Relaxed surfaces of V5Re4S (Cmcm)

Miller indices refer to the conventional cell with roughly a = 3.0 Å, b = 29.4 Å, c = 6.0 Å. A slab's termination, or an adsorbate's site, needn't be the most stable one. Unless it was free, the lattice is the bulk crystal's, which may come from another functional.

A (010) slab (8 Re, 2 S and 10 V atoms), relaxed in r2SCAN:
20
Lattice="3.0383 0 0 0 6.0297 0 0 0 28.5971" pbc="T T F"
S 0 4.522 7.24
V 1.519 0.041 8.325
V 1.519 2.974 8.325
Re 0 1.507 9.764
Re 0 4.522 9.777
V 1.519 0.007 11.288
V 1.519 3.008 11.288
Re 0 1.507 12.797
Re 0 4.522 12.776
V 1.519 0 14.299
V 1.519 3.015 14.299
Re 0 1.507 15.821
Re 0 4.522 15.8
V 1.519 3.022 17.309
V 1.519 6.022 17.309
Re 0 1.507 18.821
Re 0 4.522 18.833
V 1.519 3.056 20.273
V 1.519 5.989 20.273
S 0 1.507 21.357

A (112) slab (40 Re, 10 S and 50 V atoms), relaxed in r2SCAN:
100
Lattice="8.5606 0 0 1.0784 14.9216 0 0 0 24.1049" pbc="T T F"
S 1.184 8.181 7.017
V 7.559 9.311 7.442
V 3.318 9.174 7.551
Re 1.128 10.659 7.581
Re 5.373 10.664 7.602
V 3.248 12.134 7.609
V 7.5 12.146 7.598
V 2.13 0.169 7.816
V 6.417 0.168 7.809
Re 1.087 13.553 7.798
Re 5.355 13.608 7.791
S 4.388 7.033 7.949
Re 8.548 1.641 8.006
Re 4.281 1.676 8.015
V 2.129 3.131 8.032
V 6.423 3.112 8.029
Re 4.249 4.571 8.247
Re 8.557 4.583 8.237
V 2.061 6.139 8.21
V 6.486 5.996 8.377
S 7.513 7.861 9.284
V 5.357 8.829 9.34
V 1.097 8.873 9.442
Re 3.239 10.425 9.612
Re 7.515 10.458 9.61
V 1.092 11.928 9.693
V 5.355 11.931 9.69
Re 3.216 13.437 9.822
Re 7.496 13.421 9.818
V 4.273 0.003 9.913
V 8.552 0.007 9.917
Re 2.13 1.514 10.036
Re 6.409 1.499 10.039
V 4.271 2.998 10.132
V 8.548 3.004 10.13
Re 2.136 4.476 10.252
Re 6.419 4.49 10.271
V 8.562 6.073 10.314
V 4.292 6.053 10.358
S 2.153 7.024 10.37
S 5.353 7.774 11.518
V 3.179 8.687 11.586
V 7.526 8.695 11.605
Re 1.071 10.243 11.726
Re 5.352 10.266 11.709
V 3.202 11.764 11.84
V 7.495 11.776 11.835
Re 1.068 13.269 11.942
Re 5.345 13.258 11.944
V 3.202 14.768 12.052
V 7.482 14.768 12.052
Re 4.258 1.345 12.163
Re 8.541 1.357 12.161
V 6.391 2.838 12.27
V 2.123 2.851 12.265
Re 8.534 4.349 12.396
Re 4.254 4.372 12.379
V 2.147 5.928 12.519
V 6.36 5.92 12.5
S 8.533 6.841 12.587
S 3.172 7.59 13.735
V 1.033 8.562 13.747
V 5.324 8.542 13.791
Re 7.467 10.125 13.834
Re 3.19 10.138 13.853
V 1.054 11.617 13.973
V 5.338 11.611 13.975
Re 3.196 13.101 14.069
Re 7.477 13.116 14.066
V 5.334 14.607 14.188
V 9.613 14.612 14.192
Re 2.109 1.178 14.283
Re 6.39 1.194 14.287
V 4.234 2.687 14.412
V 8.531 2.683 14.415
Re 2.086 4.19 14.493
Re 6.371 4.156 14.495
V 4.229 5.741 14.662
V 8.529 5.786 14.765
S 6.373 6.754 14.821
V 7.4 8.619 15.728
V 3.265 8.476 15.894
Re 1.076 10.043 15.858
Re 5.329 10.032 15.867
V 3.197 11.484 16.073
V 7.463 11.502 16.076
Re 1.044 12.939 16.09
Re 5.338 12.973 16.099
S 0.938 7.582 16.156
Re 8.531 1.007 16.314
Re 4.239 1.062 16.307
V 3.195 14.446 16.289
V 7.469 14.447 16.296
V 2.078 2.481 16.496
V 6.386 2.469 16.507
Re 4.198 3.956 16.524
Re 8.513 3.951 16.503
V 2.007 5.44 16.554
V 6.327 5.304 16.663
S 4.141 6.433 17.088

A (132) slab (40 Re, 10 S and 50 V atoms), relaxed in r2SCAN:
100
Lattice="8.5606 0 0 3.2351 15.2255 0 0 0 25.5527" pbc="T T F"
V 9.703 10.067 7.483
V 5.544 9.868 7.593
S 6.595 7.746 7.801
Re 3.282 11.292 7.825
Re 7.536 11.363 7.812
V 5.382 12.795 8.012
V 9.685 12.837 8.01
Re 3.248 14.213 8.395
Re 7.513 14.223 8.392
V 2.149 0.476 8.635
V 6.414 0.486 8.638
Re 4.278 1.942 9.038
Re 8.559 1.908 9.025
S 9.717 8.198 8.955
V 2.145 3.383 9.276
V 6.425 3.394 9.267
V 7.574 9.303 9.297
V 3.241 9.342 9.44
Re 4.293 4.775 9.685
Re 8.548 4.795 9.682
V 6.562 6.349 9.748
Re 5.408 10.828 9.763
Re 9.679 10.859 9.762
V 2.112 6.325 9.903
S 4.322 7.223 9.876
V 3.254 12.309 10.046
V 7.52 12.313 10.058
Re 5.375 13.779 10.382
Re 9.656 13.767 10.376
V 4.276 0.017 10.685
V 8.556 0.021 10.683
Re 2.132 1.495 11.017
Re 6.416 1.482 11.01
S 7.495 7.895 11.209
V 4.28 2.951 11.323
V 8.548 2.954 11.317
V 5.334 8.792 11.413
V 9.653 8.804 11.437
Re 2.143 4.385 11.678
Re 6.414 4.411 11.672
Re 3.23 10.328 11.789
Re 7.513 10.358 11.811
V 8.521 5.943 11.946
V 4.327 5.931 11.975
V 5.364 11.83 12.15
S 2.137 6.869 12.166
V 9.65 11.828 12.163
Re 3.221 13.301 12.457
Re 7.505 13.294 12.46
V 5.359 14.774 12.776
V 9.639 14.774 12.776
Re 4.261 1.022 13.095
Re 8.538 1.029 13.092
V 2.118 2.494 13.403
V 6.393 2.495 13.389
S 5.345 7.454 13.387
V 3.155 8.392 13.578
V 7.522 8.38 13.606
Re 8.53 3.965 13.741
Re 4.253 3.995 13.764
Re 5.339 9.938 13.875
Re 9.628 9.912 13.881
V 2.148 5.531 14.139
V 6.39 5.519 14.115
V 3.202 11.372 14.23
V 7.495 11.369 14.235
S 8.548 6.428 14.344
Re 5.35 12.828 14.536
Re 9.627 12.841 14.542
V 3.206 14.306 14.867
V 7.487 14.303 14.869
Re 2.107 0.544 15.171
Re 6.386 0.556 15.176
V 4.228 2.014 15.507
V 8.523 2.01 15.495
S 3.16 7.1 15.677
V 5.37 7.998 15.65
Re 2.074 3.495 15.789
Re 6.363 3.464 15.79
V 9.481 7.974 15.805
Re 3.189 9.548 15.868
Re 7.495 9.528 15.87
V 4.241 4.981 16.113
V 8.469 5.02 16.256
V 5.338 10.94 16.277
V 9.617 10.929 16.286
Re 3.204 12.381 16.515
Re 7.484 12.415 16.528
S 6.325 6.125 16.598
V 5.333 13.848 16.918
V 9.629 13.837 16.915
Re 4.234 0.11 17.158
Re 8.53 0.101 17.161
V 2.1 1.528 17.541
V 6.357 1.486 17.543
Re 4.201 3.031 17.728
Re 8.506 2.96 17.741
S 9.448 6.577 17.752
V 1.938 4.455 17.96
V 6.34 4.256 18.069

A (150) slab (32 Re, 8 S and 40 V atoms), relaxed in r2SCAN:
80
Lattice="6.0297 0 0 0 16.7095 0 0 0 25.4169" pbc="T T F"
V 3.019 13.92 7.43
V 6.025 13.92 7.43
S 1.507 8.256 7.586
Re 4.522 12.048 8.06
Re 1.507 12.087 8.054
Re 4.522 2.049 8.216
Re 1.507 2.201 8.243
V 0.083 9.939 8.58
V 2.932 9.939 8.58
V 3.03 0.118 8.705
V 6.014 0.118 8.705
V 0.025 6.712 8.812
V 2.99 6.712 8.812
Re 1.507 4.6 9.323
S 4.522 8.371 9.325
Re 1.507 14.738 9.288
Re 4.522 14.721 9.285
Re 4.522 4.718 9.388
V 3.02 12.65 9.994
V 6.025 12.65 9.994
V 3.04 2.7 10.092
V 6.004 2.7 10.092
S 1.507 6.946 10.497
Re 1.507 10.595 10.606
Re 4.522 10.603 10.645
Re 1.507 0.681 10.722
Re 4.522 0.657 10.73
V 0.024 8.515 11.255
V 2.991 8.515 11.255
V 3.055 5.419 11.389
V 5.99 5.419 11.389
V 0.002 15.326 11.356
V 3.013 15.326 11.356
Re 1.507 13.292 12.02
Re 4.522 13.288 12.018
Re 1.507 3.323 12.086
Re 4.522 3.331 12.127
S 4.522 7.016 12.202
V 0.003 11.267 12.65
V 3.012 11.267 12.65
V 3.018 1.299 12.767
V 6.027 1.299 12.767
S 1.507 5.55 13.215
Re 1.507 9.235 13.29
Re 4.522 9.243 13.33
Re 1.507 15.988 13.399
Re 4.522 15.983 13.397
V 0.04 7.147 14.028
V 2.975 7.147 14.028
V 3.017 13.95 14.061
V 6.028 13.95 14.061
V 3.039 4.051 14.162
V 6.006 4.051 14.162
Re 1.507 11.909 14.687
Re 4.522 11.885 14.695
Re 1.507 1.963 14.772
Re 4.522 1.971 14.811
S 4.522 5.62 14.92
V 0.025 9.866 15.325
V 2.99 9.866 15.325
V 0.005 16.625 15.423
V 3.01 16.625 15.423
Re 1.507 7.848 16.029
S 1.507 4.195 16.092
Re 4.522 7.966 16.094
Re 4.522 14.537 16.129
Re 1.507 14.555 16.132
V 3.04 5.854 16.605
V 6.005 5.854 16.605
V 0.015 12.448 16.712
V 3 12.448 16.712
V 3.098 2.627 16.837
V 5.947 2.627 16.837
Re 4.522 10.365 17.174
Re 1.507 10.517 17.201
Re 1.507 0.518 17.357
Re 4.522 0.479 17.363
S 4.522 4.31 17.831
V 0.004 15.356 17.987
V 3.01 15.356 17.987

A (031) slab (32 Re, 8 S and 40 V atoms), relaxed in r2SCAN:
80
Lattice="3.0383 0 0 0 34.8319 0 0 0 24.4026" pbc="T T F"
V 1.519 5.591 7.45
Re 0 14.225 7.43
V 0 23.049 7.515
Re 1.519 31.808 7.512
V 1.519 16.096 7.829
Re 0 7.467 7.874
S 0 1.257 8.012
Re 1.519 24.936 7.987
V 0 33.64 7.956
V 1.519 9.568 8.342
S 0 18.041 8.28
V 0 27.029 8.44
Re 0 11.63 8.812
Re 1.519 29.075 8.908
V 1.519 2.751 8.981
V 0 20.251 9.028
Re 0 4.907 9.334
V 1.519 13.653 9.312
Re 1.519 22.387 9.372
V 0 31.114 9.38
Re 0 15.778 9.842
V 1.519 7.018 9.888
V 0 24.47 9.986
Re 1.519 33.219 9.952
V 1.519 17.938 10.22
V 0 0.503 10.288
Re 0 9.073 10.362
Re 1.519 26.521 10.465
S 1.519 20.197 10.687
V 1.519 11.149 10.85
V 0 28.597 10.941
S 1.519 2.093 11.112
Re 0 13.221 11.381
V 1.519 4.403 11.462
Re 1.519 30.643 11.479
V 0 21.868 11.558
Re 0 6.52 11.911
V 1.519 15.281 11.871
Re 1.519 23.919 12.039
V 0 32.705 11.969
V 1.519 8.583 12.433
Re 0 17.369 12.364
V 0 26.007 12.532
Re 1.519 34.768 12.491
V 1.519 19.419 12.844
V 0 2.053 12.941
Re 0 10.645 12.923
Re 1.519 28.067 13.021
S 0 4.363 13.29
V 1.519 12.691 13.462
V 0 30.139 13.553
S 0 21.091 13.716
Re 0 14.766 13.938
Re 1.519 32.215 14.041
V 1.519 5.953 14.115
V 0 23.35 14.183
V 1.519 16.818 14.416
Re 0 8.069 14.45
V 0 34.27 14.514
Re 1.519 25.51 14.561
V 1.519 10.174 15.023
Re 0 18.901 15.031
Re 1.519 1.549 15.069
V 0 27.635 15.091
V 0 3.705 15.422
V 1.519 21.036 15.375
Re 0 12.213 15.495
Re 1.519 29.658 15.59
V 1.519 14.259 15.963
S 1.519 23.247 16.122
V 0 31.72 16.061
S 1.519 5.199 16.39
V 1.519 7.648 16.446
Re 0 16.352 16.416
Re 1.519 33.82 16.528
V 0 25.192 16.574
Re 0 9.48 16.891
V 1.519 18.239 16.888
V 0 0.865 16.953
Re 1.519 27.063 16.973

A (111) slab (32 Re, 8 S and 40 V atoms), relaxed in r2SCAN with the first 33 atoms held:
80
Lattice="6.752 0 0 0.6836 14.9449 0 0 0 25.1028" pbc="T T F"
Re 1.346 13.263 10.521
V 2.732 5.93 10.554
Re 0.663 1.326 10.795
V 6.108 8.642 10.801
Re 0.663 4.277 11.064
V 6.072 11.699 11.061
S 0.663 6.805 11.295
V 6.068 14.699 11.333
S 4.039 7.647 11.372
V 5.382 2.753 11.605
Re 4.039 10.175 11.602
V 5.345 5.81 11.865
Re 4.039 13.126 11.871
Re 3.355 1.189 12.145
V 1.969 8.523 12.113
Re 3.355 4.189 12.419
V 2.006 11.576 12.409
V 2.009 14.575 12.684
Re 6.731 10.017 12.95
V 1.328 2.63 12.959
Re 6.731 13.017 13.223
V 1.365 5.683 13.256
Re 6.047 1.08 13.497
V 4.741 8.396 13.503
Re 6.047 4.031 13.767
V 4.704 11.453 13.764
S 6.047 6.559 13.997
V 4.701 14.452 14.035
S 2.671 7.401 14.074
V 4.014 2.507 14.307
Re 2.671 9.929 14.304
V 3.978 5.564 14.567
Re 2.671 12.88 14.573
V 3.948 0.092 7.468
V 3.912 3.13 7.689
Re 2.787 10.791 7.751
Re 2.697 13.512 7.967
V 4.151 6.06 8.134
Re 2.093 1.581 8.181
S 2.042 7.016 8.225
V 0.885 9.092 8.247
S 5.491 7.971 8.331
V 0.677 11.976 8.416
Re 2.1 4.524 8.494
V 0.746 14.938 8.627
V 6.783 2.995 8.91
Re 5.418 10.403 8.979
V 6.711 6.05 9.199
Re 5.406 13.38 9.175
Re 4.735 1.434 9.412
V 3.346 8.758 9.413
Re 4.767 4.416 9.722
V 3.388 11.843 9.747
V 3.376 14.828 10.016
V 2.687 2.871 10.283
Re 1.369 10.265 10.259
Re 1.998 0.939 14.807
V 0.602 8.295 14.812
Re 1.962 3.938 15.095
V 0.645 11.343 15.088
V 7.379 14.333 15.395
V 6.699 2.358 15.655
Re 5.328 9.784 15.65
Re 5.36 12.742 15.923
V 6.728 5.433 15.991
Re 4.653 0.837 16.121
V 3.371 8.172 16.173
Re 4.654 3.812 16.384
V 3.268 11.21 16.458
V 3.326 14.213 16.702
Re 1.231 9.666 16.868
V 2.611 2.216 16.955
S 4.594 6.245 17.039
V 2.461 5.123 17.113
Re 1.266 12.613 17.122
S 1.303 7.195 17.191
V 5.949 8.135 17.24
Re 0.789 0.637 17.365
Re 0.587 3.527 17.593
V 6.103 11.068 17.64

A (041) slab (24 Re, 6 S and 30 V atoms), relaxed in r2SCAN with the first 23 atoms held:
60
Lattice="3.0383 0 0 -1.5192 19.1557 0 0 0 28.3653" pbc="T T F"
V 0 18.376 11.517
Re 0 1.439 11.716
V 1.519 3.532 11.965
Re 0 5.651 12.184
V 1.519 7.768 12.408
Re 0 9.885 12.633
V 1.519 12.003 12.852
Re 0 14.096 13.101
V 1.519 16.315 13.3
S 1.519 18.623 13.313
V 1.519 1.174 13.928
Re 0 3.311 14.08
V 1.519 5.425 14.302
Re 0 7.538 14.535
V 1.519 9.666 14.751
Re 0 11.793 14.967
V 1.519 13.906 15.2
Re 0 16.021 15.422
V 1.519 18.158 15.574
S 1.519 0.708 16.188
V 1.519 3.016 16.202
Re 0 5.235 16.4
V 1.519 7.328 16.65
V 0 19.063 7.396
Re 0 1.836 7.595
V 1.519 3.977 7.758
Re 0 6.084 8.052
V 1.519 8.23 8.19
Re 0 10.345 8.504
S 1.519 14.842 8.51
V 1.519 12.425 8.75
V 0 16.464 9.263
Re 1.519 18.631 9.356
V 1.519 1.644 9.634
Re 0 3.747 9.852
V 1.519 5.879 10.044
Re 0 7.992 10.282
V 1.519 10.093 10.505
Re 0 12.24 10.739
V 1.519 14.379 10.867
S 0 16.059 11.47
Re 0 9.447 16.859
V 1.519 11.565 17.122
Re 0 13.678 17.322
V 1.519 15.797 17.554
Re 0 17.904 17.804
V 0 0.938 18.039
S 0 3.275 18.022
V 1.519 4.949 18.646
Re 0 7.096 18.712
V 1.519 9.265 19.016
Re 0 11.369 19.185
V 1.519 13.461 19.426
Re 0 15.62 19.541
V 1.519 17.699 19.903
Re 1.519 0.701 19.957
V 0 2.859 20.231
V 1.519 6.927 20.744
S 1.519 4.478 20.992
Re 0 8.803 20.951

A (130) slab (32 Re, 8 S and 40 V atoms), relaxed in r2SCAN with the first 32 atoms held:
80
Lattice="6.0297 0 0 0 15.5654 0 0 0 26.0501" pbc="T T F"
V 3.018 1.99 11.067
V 6.026 1.99 11.067
Re 1.507 12.794 11.198
Re 4.522 12.78 11.194
V 0.044 7.973 11.31
V 2.971 7.973 11.31
V 3.059 4.924 11.965
V 5.986 4.924 11.965
Re 1.507 0.116 12.082
Re 4.522 0.103 12.078
V 0.004 10.906 12.208
V 3.011 10.906 12.208
S 4.522 6.63 12.488
Re 1.507 2.95 12.95
Re 4.522 2.983 12.96
V 0 13.786 13.09
V 3.015 13.786 13.09
Re 1.507 9.024 13.221
Re 4.522 9.057 13.231
S 1.507 5.377 13.693
V 3.018 1.101 13.972
V 6.026 1.101 13.972
Re 1.507 11.904 14.103
Re 4.522 11.891 14.099
V 0.044 7.083 14.215
V 2.971 7.083 14.215
V 3.059 4.034 14.87
V 5.986 4.034 14.87
Re 1.507 14.792 14.987
Re 4.522 14.779 14.983
V 0.004 10.017 15.114
V 3.011 10.017 15.114
V 3.017 15.389 7.447
V 6.028 15.389 7.447
S 1.507 7.18 7.619
Re 4.522 10.803 7.63
Re 1.507 10.889 7.605
V 0.002 2.857 8.314
V 3.013 2.857 8.314
Re 1.507 13.674 8.305
Re 4.522 13.686 8.31
V 0.065 9.023 8.411
V 2.949 9.023 8.411
Re 1.507 1.006 9.139
Re 4.522 1.01 9.132
V 0.026 5.869 9.096
V 2.989 5.869 9.096
V 3.021 11.81 9.324
V 6.023 11.81 9.324
S 4.522 7.531 9.412
Re 1.507 3.844 9.996
Re 4.522 3.895 9.99
V 3.017 14.667 10.205
V 6.028 14.667 10.205
Re 1.507 9.914 10.321
Re 4.522 9.915 10.349
S 1.507 6.275 10.75
S 4.522 5.723 15.429
Re 1.507 2.095 15.843
Re 4.522 2.102 15.861
V 0.002 12.897 16.018
V 3.013 12.897 16.018
Re 1.507 8.097 16.182
Re 4.522 8.157 16.169
S 1.507 4.482 16.737
V 0.006 0.149 16.923
V 3.009 0.149 16.923
Re 1.507 10.966 16.995
Re 4.522 10.982 17.001
V 3.031 6.164 17.071
V 6.013 6.164 17.071
Re 4.522 13.84 17.706
Re 1.507 13.864 17.709
V 3.089 3.001 17.777
V 5.955 3.001 17.777
V 3.016 9.247 17.857
V 6.029 9.247 17.857
Re 4.522 1.221 18.583
Re 1.507 1.268 18.566
S 4.522 4.878 18.565

A (151) slab (40 Re, 10 S and 50 V atoms), relaxed in r2SCAN with the first 40 atoms held:
100
Lattice="6.752 0 0 -3.3339 16.3561 0 0 0 25.9163" pbc="T T F"
V -0.681 10.27 11.088
V 3.421 13.615 11.146
V 4.06 0.563 11.159
Re 6.089 2.212 11.165
V 1.364 3.867 11.172
Re 3.397 5.484 11.165
V -1.286 7.212 11.229
Re 1.388 11.998 11.152
Re -1.304 15.27 11.153
S 3.397 7.793 12.218
V 0 0 12.393
Re 2.03 1.662 12.405
V 4.063 3.303 12.409
Re -0.663 4.953 12.414
V 1.328 6.666 12.428
V 2.09 9.69 12.359
Re 4.081 11.404 12.373
V -0.645 13.054 12.377
Re 1.388 14.694 12.381
S 0.021 8.563 12.569
Re 4.722 1.087 13.634
V -0.003 2.741 13.641
Re 2.03 4.358 13.634
V 4.704 9.144 13.557
Re 0.021 10.872 13.621
V 2.054 12.49 13.615
Re -2.671 14.144 13.622
V -0.642 15.793 13.628
V 4.099 6.087 13.698
S 2.03 6.668 14.687
V 0.723 8.565 14.828
Re 2.713 10.278 14.842
V -2.012 11.928 14.846
Re 0.663 0.537 14.874
V 2.696 2.177 14.878
Re 4.722 3.827 14.883
V -0.039 5.54 14.897
Re 0.021 13.569 14.85
V 2.051 15.231 14.862
S -1.346 7.438 15.038
S -0.533 10.012 7.065
S 2.816 10.9 7.461
V 2.771 2.292 7.602
V 0.084 5.588 7.585
V -1.793 11.968 7.645
Re 0.101 13.72 7.649
V 2.164 15.354 7.583
Re 0.759 0.633 7.656
Re 4.803 3.964 7.686
Re 2.111 7.177 7.661
V 4.181 8.93 7.656
V 0.132 8.291 8.645
V 0.725 11.442 8.585
V -1.941 14.737 8.648
Re 3.419 0.055 8.671
V 5.428 1.688 8.675
Re 0.71 3.355 8.696
V 2.723 5.018 8.682
Re 4.827 6.615 8.682
Re 2.797 13.124 8.674
S 4.777 8.932 9.77
V 1.349 1.106 9.915
Re 3.375 2.773 9.94
V 5.403 4.408 9.936
Re 0.69 6.055 9.95
V 2.695 7.795 9.894
V 3.438 10.794 9.862
Re -1.3 12.509 9.923
V 0.715 14.167 9.899
Re 2.738 15.809 9.924
S 1.375 9.703 10.058
V 3.359 8.083 16.011
V 5.399 1.608 16.096
Re 0.675 3.283 16.082
Re -1.31 9.78 16.072
V 0.714 11.4 16.095
Re 2.737 13.034 16.081
V -1.989 14.684 16.104
Re 0.041 16.325 16.09
V 2.697 5.02 16.269
Re 3.299 2.645 17.303
V 5.307 4.304 17.292
V -0.69 7.475 17.257
Re 1.325 9.167 17.302
Re -1.356 12.443 17.322
V 0.676 14.105 17.339
V 1.31 1.008 17.357
V 3.386 10.83 17.356
Re 2.686 15.737 17.351
S 0.606 5.541 17.46
S 4.089 6.083 18.136
Re 5.995 2.096 18.334
V 2.021 7.106 18.285
Re 4.055 8.612 18.271
Re 1.298 11.877 18.35
V 3.953 0.467 18.438
V -0.751 10.213 18.424
V 3.337 13.515 18.42
Re -1.384 15.152 18.371
V 1.292 3.533 18.451

A (131) slab (32 Re, 8 S and 40 V atoms), relaxed in r2SCAN with the first 31 atoms held:
80
Lattice="6.752 0 0 2.0508 15.4297 0 0 0 24.9688" pbc="T T F"
Re 3.397 5.217 10.679
V 6.107 12.883 10.664
V 1.364 3.621 10.944
Re 4.081 11.253 10.923
Re 6.089 1.987 11.202
V 2.09 9.56 11.184
S 3.397 7.665 11.348
V 4.06 0.358 11.46
S 6.773 8.481 11.572
V 1.328 6.585 11.736
Re 4.081 14.159 11.718
Re 6.089 4.892 11.997
V 2.054 12.524 11.976
Re 6.773 10.929 12.241
V 4.063 3.263 12.256
Re 2.03 1.642 12.514
V 4.704 9.213 12.454
V 0 0 12.769
Re 6.773 13.787 13.023
V 4.099 6.217 13.083
Re 2.03 4.501 13.296
V 4.74 12.167 13.281
Re 2.713 10.538 13.541
V 6.749 2.906 13.561
Re 4.722 1.271 13.819
V 7.475 8.844 13.801
S 2.03 6.949 13.966
V 4.743 15.072 14.077
S 5.406 7.765 14.189
Re 2.713 13.443 14.335
V 6.713 5.87 14.353
Re 4.913 3.288 7.54
V 2.799 1.517 7.675
Re 2.803 15.303 7.991
V 6.81 7.457 8.095
Re 4.792 5.853 8.199
V 7.541 13.691 8.178
V 2.696 4.354 8.384
S 4.755 8.397 8.387
Re 5.495 12.098 8.509
Re 0.719 2.71 8.605
S 1.444 9.28 8.686
V 3.553 10.409 8.748
V 5.453 1.097 8.855
V 2.72 7.249 9.14
Re 5.482 14.918 9.08
V 3.444 13.261 9.334
Re 7.473 5.61 9.399
Re 8.158 11.647 9.641
V 5.437 3.978 9.688
V 6.079 9.937 9.8
Re 3.391 2.366 9.886
V 1.361 0.72 10.135
V 5.463 6.938 10.441
Re 8.13 14.504 10.417
Re 4.715 4.176 14.597
V 7.461 11.839 14.606
Re 5.438 10.212 14.835
V 2.699 2.538 14.854
V 3.354 8.554 15.036
Re 0.644 0.908 15.137
V 7.423 14.721 15.417
V 2.731 5.485 15.75
Re 5.381 13.061 15.653
Re 0.656 3.767 15.881
V 3.375 11.458 15.942
Re 1.315 9.798 16.143
V 5.309 2.13 16.157
Re 3.282 0.519 16.324
V 6.076 8.098 16.369
V 3.367 14.287 16.582
Re 8.054 12.646 16.75
V 5.275 4.975 16.814
S 7.353 6.097 16.879
Re 3.34 3.341 17.026
V 5.978 10.992 17.085
Re 4.034 9.375 17.194
V 1.339 1.82 17.297
S 4.072 6.846 17.432
V 1.993 7.876 17.372
